Relaxed crystal structures

InS9 (P-3), relaxed in HSE06:
{"group": "P-3", "cell": {"a": 10.045, "c": 6.907}, "sites": [["In", "1a", 0, 0, 0], ["In", "1b", 0, 0, 0.5], ["S", "6g", 0.226, 0.0785, 0.2481], ["S", "6g", 0.2961, 0.9142, 0.2475], ["S", "6g", 0.5128, 0.0204, 0.1535]]}

InS9 (R-3), relaxed in HSE06:
{"group": "R-3", "cell": {"a": 16.212, "c": 6.561}, "sites": [["In", "3a", 0, 0, 0], ["In", "3b", 0, 0, 0.5], ["S", "18f", 0.0432, 0.1438, 0.2396], ["S", "18f", 0.1811, 0.2531, 0.1559], ["S", "18f", 0.1664, 0.3501, 0.9965]]}

InS9 (P-3), relaxed in HSEsol:
{"group": "P-3", "cell": {"a": 9.887, "c": 6.786}, "sites": [["In", "1a", 0, 0, 0], ["In", "1b", 0, 0, 0.5], ["S", "6g", 0.2302, 0.087, 0.2486], ["S", "6g", 0.2939, 0.9156, 0.2492], ["S", "6g", 0.5137, 0.019, 0.1555]]}

In2S15 (R3), relaxed in HSE06:
{"group": "R3", "cell": {"a": 16.174, "c": 6.964}, "sites": [["In", "3a", 0, 0, 0], ["In", "3a", 0, 0, 0.5129], ["S", "9b", 0.1322, 0.105, 0.2606], ["S", "9b", 0.2412, 0.0737, 0.2718], ["S", "9b", 0.3573, 0.201, 0.3472], ["S", "9b", 0.4348, 0.2672, 0.108], ["S", "9b", 0.532, 0.2185, 0.0946]]}

InS4 (I-4), relaxed in HSE06:
{"group": "I-4", "cell": {"a": 7.358, "c": 14.496}, "sites": [["In", "2a", 0, 0, 0], ["In", "2d", 0, 0.5, 0.75], ["S", "8g", 0.2054, 0.1556, 0.1112], ["S", "8g", 0.0385, 0.133, 0.2257]]}
